Relaxed structures from a DFT study of PF3 adsorbed on Mo/N-terminated β-Mo2N(001)

They can include metastable forms and reference structures, such as a clean host or a free molecule. Learned potentials proposed many of the starting structures, and made any amorphous part.

A slab (F3Mo72N36P), relaxed in rev-vdW-DF2 with the first 72 atoms held:
112
Lattice="12.0037 0 0 -3.0009 9.0027 0 0 0 27.5" pbc="T T F"
Mo 1.511 1.5 6
Mo 7.512 1.5 6
Mo -1.49 4.501 6
Mo 4.511 4.501 6
Mo 1.51 7.502 6
Mo 7.512 7.502 6
N 0.01 0 6.094
N 6.012 0 6.094
N 3.011 3.001 6.094
N 9.013 3.001 6.094
N 0.01 6.002 6.094
N 6.012 6.002 6.094
Mo 4.511 1.5 6.189
Mo 10.513 1.5 6.189
Mo 1.511 4.501 6.189
Mo 7.512 4.501 6.189
Mo -1.49 7.502 6.189
Mo 4.511 7.502 6.189
Mo 3.011 0 7.997
Mo 9.013 0 7.997
Mo 0.01 3.001 7.997
Mo 6.012 3.001 7.997
Mo 3.011 6.002 7.997
Mo 9.013 6.002 7.997
N 1.511 1.5 8.091
N 7.512 1.5 8.091
N -1.49 4.501 8.091
N 4.511 4.501 8.091
N 1.51 7.502 8.091
N 7.512 7.502 8.091
Mo 0.01 0 8.185
Mo 6.012 0 8.185
Mo 3.011 3.001 8.185
Mo 9.013 3.001 8.185
Mo 0.01 6.002 8.185
Mo 6.012 6.002 8.185
Mo 4.511 1.5 9.993
Mo 10.513 1.5 9.993
Mo 1.511 4.501 9.993
Mo 7.512 4.501 9.993
Mo -1.49 7.502 9.993
Mo 4.511 7.502 9.993
N 3.011 0 10.088
N 9.013 0 10.088
N 0.01 3.001 10.088
N 6.012 3.001 10.088
N 3.011 6.002 10.088
N 9.013 6.002 10.088
Mo 1.511 1.5 10.182
Mo 7.512 1.5 10.182
Mo -1.49 4.501 10.182
Mo 4.511 4.501 10.182
Mo 1.51 7.502 10.182
Mo 7.512 7.502 10.182
Mo 0.01 0 11.99
Mo 6.012 0 11.99
Mo 3.011 3.001 11.99
Mo 9.013 3.001 11.99
Mo 0.01 6.002 11.99
Mo 6.012 6.002 11.99
N 4.511 1.5 12.084
N 10.513 1.5 12.084
N 1.511 4.501 12.084
N 7.512 4.501 12.084
N -1.49 7.502 12.084
N 4.511 7.502 12.084
Mo 3.011 0 12.178
Mo 9.013 0 12.178
Mo 0.01 3.001 12.178
Mo 6.012 3.001 12.178
Mo 3.011 6.002 12.178
Mo 9.013 6.002 12.178
N 11.99 0.009 14.043
N 8.997 2.998 14.048
Mo 1.516 1.507 14.128
N 3.013 2.988 14.055
Mo -1.485 4.486 14.085
N 0.001 5.995 14.085
N 5.999 6.001 14.058
N 3.02 8.974 14.06
Mo 4.501 1.474 14.244
Mo 7.541 1.483 14.156
Mo 10.465 1.472 14.244
Mo 1.461 4.466 14.215
Mo 4.485 4.503 14.163
Mo 1.517 7.446 14.193
Mo 7.502 7.511 14.162
Mo 7.515 4.529 14.268
Mo -1.505 7.533 14.258
Mo 4.534 7.524 14.261
Mo 3 0.022 15.972
Mo 9.016 0.002 15.975
Mo 11.985 0.015 16.032
Mo 5.988 0.084 16.05
Mo 6.03 2.987 15.967
Mo 8.963 2.998 16.047
Mo 0.042 3.071 16.034
Mo 9.022 6.003 15.956
Mo 2.975 3.084 16.083
Mo 6.043 6.008 16.053
N 10.459 4.517 16.178
Mo 3.027 6.001 16.168
Mo 0.09 6.076 16.175
N 1.516 1.455 16.252
N 4.612 4.468 16.284
N 7.51 7.52 16.344
N 1.546 7.619 16.314
N 7.533 1.486 16.355
P 1.477 4.44 17.438
F -0.623 6.639 17.919
F 3.692 6.582 17.931
F 1.516 4.581 19.047

A slab (F3Mo72N36P), relaxed in rev-vdW-DF2 with the first 72 atoms held:
112
Lattice="12.0037 0 0 -3.0009 9.0027 0 0 0 27.5" pbc="T T F"
Mo 1.511 1.5 6
Mo 7.512 1.5 6
Mo -1.49 4.501 6
Mo 4.511 4.501 6
Mo 1.51 7.502 6
Mo 7.512 7.502 6
N 0.01 0 6.094
N 6.012 0 6.094
N 3.011 3.001 6.094
N 9.013 3.001 6.094
N 0.01 6.002 6.094
N 6.012 6.002 6.094
Mo 4.511 1.5 6.189
Mo 10.513 1.5 6.189
Mo 1.511 4.501 6.189
Mo 7.512 4.501 6.189
Mo -1.49 7.502 6.189
Mo 4.511 7.502 6.189
Mo 3.011 0 7.997
Mo 9.013 0 7.997
Mo 0.01 3.001 7.997
Mo 6.012 3.001 7.997
Mo 3.011 6.002 7.997
Mo 9.013 6.002 7.997
N 1.511 1.5 8.091
N 7.512 1.5 8.091
N -1.49 4.501 8.091
N 4.511 4.501 8.091
N 1.51 7.502 8.091
N 7.512 7.502 8.091
Mo 0.01 0 8.185
Mo 6.012 0 8.185
Mo 3.011 3.001 8.185
Mo 9.013 3.001 8.185
Mo 0.01 6.002 8.185
Mo 6.012 6.002 8.185
Mo 4.511 1.5 9.993
Mo 10.513 1.5 9.993
Mo 1.511 4.501 9.993
Mo 7.512 4.501 9.993
Mo -1.49 7.502 9.993
Mo 4.511 7.502 9.993
N 3.011 0 10.088
N 9.013 0 10.088
N 0.01 3.001 10.088
N 6.012 3.001 10.088
N 3.011 6.002 10.088
N 9.013 6.002 10.088
Mo 1.511 1.5 10.182
Mo 7.512 1.5 10.182
Mo -1.49 4.501 10.182
Mo 4.511 4.501 10.182
Mo 1.51 7.502 10.182
Mo 7.512 7.502 10.182
Mo 0.01 0 11.99
Mo 6.012 0 11.99
Mo 3.011 3.001 11.99
Mo 9.013 3.001 11.99
Mo 0.01 6.002 11.99
Mo 6.012 6.002 11.99
N 4.511 1.5 12.084
N 10.513 1.5 12.084
N 1.511 4.501 12.084
N 7.512 4.501 12.084
N -1.49 7.502 12.084
N 4.511 7.502 12.084
Mo 3.011 0 12.178
Mo 9.013 0 12.178
Mo 0.01 3.001 12.178
Mo 6.012 3.001 12.178
Mo 3.011 6.002 12.178
Mo 9.013 6.002 12.178
N 3.008 9 14.045
N 0.008 0.001 14.058
Mo 1.486 1.521 14.135
N 3.004 2.996 14.058
N 9.011 3.001 14.065
N 0.006 6.007 14.057
N 6.008 6.002 14.064
Mo 1.521 7.488 14.125
Mo 4.555 1.537 14.236
Mo 7.507 1.489 14.165
Mo -1.499 4.512 14.163
Mo 4.512 4.496 14.158
Mo -1.541 7.457 14.247
Mo 7.513 7.5 14.166
Mo 10.517 1.507 14.265
Mo 1.517 4.505 14.261
Mo 7.516 4.505 14.269
Mo 4.505 7.506 14.27
Mo 9.022 0.004 15.983
Mo 0.005 3.014 15.984
Mo 6.029 3.013 15.97
Mo 3.022 5.98 15.982
Mo 9.007 6.01 15.985
Mo 3.054 0.039 16.056
Mo 5.992 0.038 16.065
Mo 3.034 2.988 16.051
Mo 9.027 2.996 16.062
Mo -0.019 5.97 16.052
Mo 5.998 6.014 16.059
Mo 8.995 8.989 16.055
N 1.541 7.424 16.235
N 1.453 1.533 16.264
N 7.526 1.502 16.322
N 4.533 4.485 16.333
N 10.483 4.506 16.347
N 7.501 7.495 16.341
P 3.751 0.388 18.233
F 5.398 0.27 18.446
F 3.574 1.766 19.021
F 0.447 8.449 19.482

A slab (F3Mo72N36P), relaxed in rev-vdW-DF2 with the first 72 atoms held:
112
Lattice="12.0037 0 0 -3.0009 9.0027 0 0 0 27.5" pbc="T T F"
Mo 1.511 1.5 6
Mo 7.512 1.5 6
Mo -1.49 4.501 6
Mo 4.511 4.501 6
Mo 1.51 7.502 6
Mo 7.512 7.502 6
N 0.01 0 6.094
N 6.012 0 6.094
N 3.011 3.001 6.094
N 9.013 3.001 6.094
N 0.01 6.002 6.094
N 6.012 6.002 6.094
Mo 4.511 1.5 6.189
Mo 10.513 1.5 6.189
Mo 1.511 4.501 6.189
Mo 7.512 4.501 6.189
Mo -1.49 7.502 6.189
Mo 4.511 7.502 6.189
Mo 3.011 0 7.997
Mo 9.013 0 7.997
Mo 0.01 3.001 7.997
Mo 6.012 3.001 7.997
Mo 3.011 6.002 7.997
Mo 9.013 6.002 7.997
N 1.511 1.5 8.091
N 7.512 1.5 8.091
N -1.49 4.501 8.091
N 4.511 4.501 8.091
N 1.51 7.502 8.091
N 7.512 7.502 8.091
Mo 0.01 0 8.185
Mo 6.012 0 8.185
Mo 3.011 3.001 8.185
Mo 9.013 3.001 8.185
Mo 0.01 6.002 8.185
Mo 6.012 6.002 8.185
Mo 4.511 1.5 9.993
Mo 10.513 1.5 9.993
Mo 1.511 4.501 9.993
Mo 7.512 4.501 9.993
Mo -1.49 7.502 9.993
Mo 4.511 7.502 9.993
N 3.011 0 10.088
N 9.013 0 10.088
N 0.01 3.001 10.088
N 6.012 3.001 10.088
N 3.011 6.002 10.088
N 9.013 6.002 10.088
Mo 1.511 1.5 10.182
Mo 7.512 1.5 10.182
Mo -1.49 4.501 10.182
Mo 4.511 4.501 10.182
Mo 1.51 7.502 10.182
Mo 7.512 7.502 10.182
Mo 0.01 0 11.99
Mo 6.012 0 11.99
Mo 3.011 3.001 11.99
Mo 9.013 3.001 11.99
Mo 0.01 6.002 11.99
Mo 6.012 6.002 11.99
N 4.511 1.5 12.084
N 10.513 1.5 12.084
N 1.511 4.501 12.084
N 7.512 4.501 12.084
N -1.49 7.502 12.084
N 4.511 7.502 12.084
Mo 3.011 0 12.178
Mo 9.013 0 12.178
Mo 0.01 3.001 12.178
Mo 6.012 3.001 12.178
Mo 3.011 6.002 12.178
Mo 9.013 6.002 12.178
N 0.011 6.002 14.016
N 0.01 0.001 14.065
N 3.011 2.999 14.064
N 9.013 3.004 14.065
N 6.012 6.002 14.062
Mo 1.492 7.485 14.146
N 3.011 9.002 14.063
Mo 1.512 1.499 14.173
Mo 7.512 1.5 14.168
Mo -1.472 4.523 14.155
Mo 4.507 4.506 14.166
Mo 7.518 7.495 14.168
Mo 4.506 1.492 14.267
Mo 10.519 1.511 14.267
Mo 1.513 4.5 14.271
Mo 7.519 4.508 14.265
Mo -1.492 7.504 14.271
Mo 4.502 7.495 14.264
Mo 0.008 2.996 15.986
Mo 6.011 3.005 15.973
Mo 3.017 6.004 15.989
Mo 9.004 6.002 15.99
Mo 0.011 9.001 15.989
Mo 6.014 8.999 15.973
Mo 0.004 0.008 16.056
Mo 6.04 0.029 16.059
Mo 3.014 2.998 16.055
Mo 8.983 2.97 16.061
Mo 0 6.009 16.136
Mo 6.006 6.002 16.058
N 1.512 1.5 16.339
N 4.513 4.497 16.332
N 10.481 4.468 16.275
N 1.543 7.529 16.264
N 7.509 7.505 16.332
N 7.511 1.499 16.354
P -0.136 6.073 18.515
F -1.574 5.997 19.188
F 0.437 7.33 19.29
F 0.523 4.96 19.441

A slab (F3Mo72N36P), relaxed in rev-vdW-DF2 with the first 72 atoms held:
112
Lattice="12.0037 0 0 -3.0009 9.0027 0 0 0 27.5" pbc="T T F"
Mo 1.511 1.5 6
Mo 7.512 1.5 6
Mo -1.49 4.501 6
Mo 4.511 4.501 6
Mo 1.51 7.502 6
Mo 7.512 7.502 6
N 0.01 0 6.094
N 6.012 0 6.094
N 3.011 3.001 6.094
N 9.013 3.001 6.094
N 0.01 6.002 6.094
N 6.012 6.002 6.094
Mo 4.511 1.5 6.189
Mo 10.513 1.5 6.189
Mo 1.511 4.501 6.189
Mo 7.512 4.501 6.189
Mo -1.49 7.502 6.189
Mo 4.511 7.502 6.189
Mo 3.011 0 7.997
Mo 9.013 0 7.997
Mo 0.01 3.001 7.997
Mo 6.012 3.001 7.997
Mo 3.011 6.002 7.997
Mo 9.013 6.002 7.997
N 1.511 1.5 8.091
N 7.512 1.5 8.091
N -1.49 4.501 8.091
N 4.511 4.501 8.091
N 1.51 7.502 8.091
N 7.512 7.502 8.091
Mo 0.01 0 8.185
Mo 6.012 0 8.185
Mo 3.011 3.001 8.185
Mo 9.013 3.001 8.185
Mo 0.01 6.002 8.185
Mo 6.012 6.002 8.185
Mo 4.511 1.5 9.993
Mo 10.513 1.5 9.993
Mo 1.511 4.501 9.993
Mo 7.512 4.501 9.993
Mo -1.49 7.502 9.993
Mo 4.511 7.502 9.993
N 3.011 0 10.088
N 9.013 0 10.088
N 0.01 3.001 10.088
N 6.012 3.001 10.088
N 3.011 6.002 10.088
N 9.013 6.002 10.088
Mo 1.511 1.5 10.182
Mo 7.512 1.5 10.182
Mo -1.49 4.501 10.182
Mo 4.511 4.501 10.182
Mo 1.51 7.502 10.182
Mo 7.512 7.502 10.182
Mo 0.01 0 11.99
Mo 6.012 0 11.99
Mo 3.011 3.001 11.99
Mo 9.013 3.001 11.99
Mo 0.01 6.002 11.99
Mo 6.012 6.002 11.99
N 4.511 1.5 12.084
N 10.513 1.5 12.084
N 1.511 4.501 12.084
N 7.512 4.501 12.084
N -1.49 7.502 12.084
N 4.511 7.502 12.084
Mo 3.011 0 12.178
Mo 9.013 0 12.178
Mo 0.01 3.001 12.178
Mo 6.012 3.001 12.178
Mo 3.011 6.002 12.178
Mo 9.013 6.002 12.178
N 0.008 5.999 14.045
N 6.01 0 14.065
N 3.007 3.001 14.064
N 9.009 3.007 14.057
Mo -1.48 4.488 14.125
N 6.01 6.003 14.059
Mo 7.487 7.523 14.135
N -2.997 8.998 14.057
Mo 1.511 1.496 14.158
Mo 7.504 1.511 14.163
Mo 4.512 4.499 14.166
Mo 7.463 4.457 14.247
Mo -1.447 7.538 14.236
Mo 1.505 7.491 14.165
Mo 4.516 1.504 14.269
Mo 10.52 1.504 14.261
Mo 1.504 4.505 14.27
Mo 4.515 7.509 14.265
Mo 3.027 0.012 15.971
Mo 9.008 0.012 15.984
Mo 0.021 2.979 15.982
Mo 6.006 3.009 15.985
Mo 3.021 6.006 15.983
Mo 2.997 3.013 16.059
Mo 8.984 2.968 16.052
Mo -0.008 6.041 16.065
Mo 5.995 5.988 16.055
Mo 9.056 6.04 16.056
Mo -2.968 8.99 16.051
Mo 3.025 8.998 16.062
N -1.459 4.423 16.234
N 1.532 1.484 16.333
N 7.483 1.504 16.347
N 4.5 4.494 16.341
N 1.524 7.503 16.322
N 7.456 7.534 16.264
P 9.758 6.377 18.234
F -0.596 6.264 18.438
F -2.423 7.744 19.038
F 9.469 5.417 19.474

A slab (F3Mo72N36P), relaxed in rev-vdW-DF2 with the first 72 atoms held:
112
Lattice="12.0037 0 0 -3.0009 9.0027 0 0 0 27.5" pbc="T T F"
Mo 1.511 1.5 6
Mo 7.512 1.5 6
Mo -1.49 4.501 6
Mo 4.511 4.501 6
Mo 1.51 7.502 6
Mo 7.512 7.502 6
N 0.01 0 6.094
N 6.012 0 6.094
N 3.011 3.001 6.094
N 9.013 3.001 6.094
N 0.01 6.002 6.094
N 6.012 6.002 6.094
Mo 4.511 1.5 6.189
Mo 10.513 1.5 6.189
Mo 1.511 4.501 6.189
Mo 7.512 4.501 6.189
Mo -1.49 7.502 6.189
Mo 4.511 7.502 6.189
Mo 3.011 0 7.997
Mo 9.013 0 7.997
Mo 0.01 3.001 7.997
Mo 6.012 3.001 7.997
Mo 3.011 6.002 7.997
Mo 9.013 6.002 7.997
N 1.511 1.5 8.091
N 7.512 1.5 8.091
N -1.49 4.501 8.091
N 4.511 4.501 8.091
N 1.51 7.502 8.091
N 7.512 7.502 8.091
Mo 0.01 0 8.185
Mo 6.012 0 8.185
Mo 3.011 3.001 8.185
Mo 9.013 3.001 8.185
Mo 0.01 6.002 8.185
Mo 6.012 6.002 8.185
Mo 4.511 1.5 9.993
Mo 10.513 1.5 9.993
Mo 1.511 4.501 9.993
Mo 7.512 4.501 9.993
Mo -1.49 7.502 9.993
Mo 4.511 7.502 9.993
N 3.011 0 10.088
N 9.013 0 10.088
N 0.01 3.001 10.088
N 6.012 3.001 10.088
N 3.011 6.002 10.088
N 9.013 6.002 10.088
Mo 1.511 1.5 10.182
Mo 7.512 1.5 10.182
Mo -1.49 4.501 10.182
Mo 4.511 4.501 10.182
Mo 1.51 7.502 10.182
Mo 7.512 7.502 10.182
Mo 0.01 0 11.99
Mo 6.012 0 11.99
Mo 3.011 3.001 11.99
Mo 9.013 3.001 11.99
Mo 0.01 6.002 11.99
Mo 6.012 6.002 11.99
N 4.511 1.5 12.084
N 10.513 1.5 12.084
N 1.511 4.501 12.084
N 7.512 4.501 12.084
N -1.49 7.502 12.084
N 4.511 7.502 12.084
Mo 3.011 0 12.178
Mo 9.013 0 12.178
Mo 0.01 3.001 12.178
Mo 6.012 3.001 12.178
Mo 3.011 6.002 12.178
Mo 9.013 6.002 12.178
N 0.013 6.007 14.046
N 0.011 0.005 14.057
N 6.01 0.002 14.057
Mo 1.489 1.528 14.135
N 3.008 3 14.059
N 9.014 3.003 14.066
N 6.012 6.003 14.063
Mo 1.522 7.492 14.123
Mo 4.56 1.544 14.247
Mo 7.509 1.501 14.168
Mo -1.485 4.513 14.164
Mo 4.521 4.489 14.159
Mo -1.532 7.461 14.237
Mo 7.511 7.507 14.162
Mo 10.52 1.506 14.265
Mo 1.496 4.497 14.269
Mo 7.509 4.5 14.268
Mo 4.504 7.495 14.262
Mo -0.001 3.004 15.989
Mo 6.016 2.997 15.984
Mo 3.028 5.984 15.977
Mo 8.988 5.994 15.972
Mo 6.012 8.998 15.982
Mo 6.045 0.026 16.054
Mo 3.028 3.017 16.053
Mo 9.019 2.988 16.061
Mo -0.034 6.022 16.066
Mo 5.995 6.014 16.06
Mo -2.978 8.984 16.051
Mo -0.031 8.957 16.058
N 1.587 7.465 16.23
N 7.53 1.51 16.347
N 1.483 1.559 16.267
N 4.539 4.488 16.341
N 10.488 4.508 16.324
N 7.504 7.504 16.33
P -0.381 8.245 18.228
F -0.235 6.601 18.447
F -1.77 8.396 19.002
F 0.54 8.569 19.488
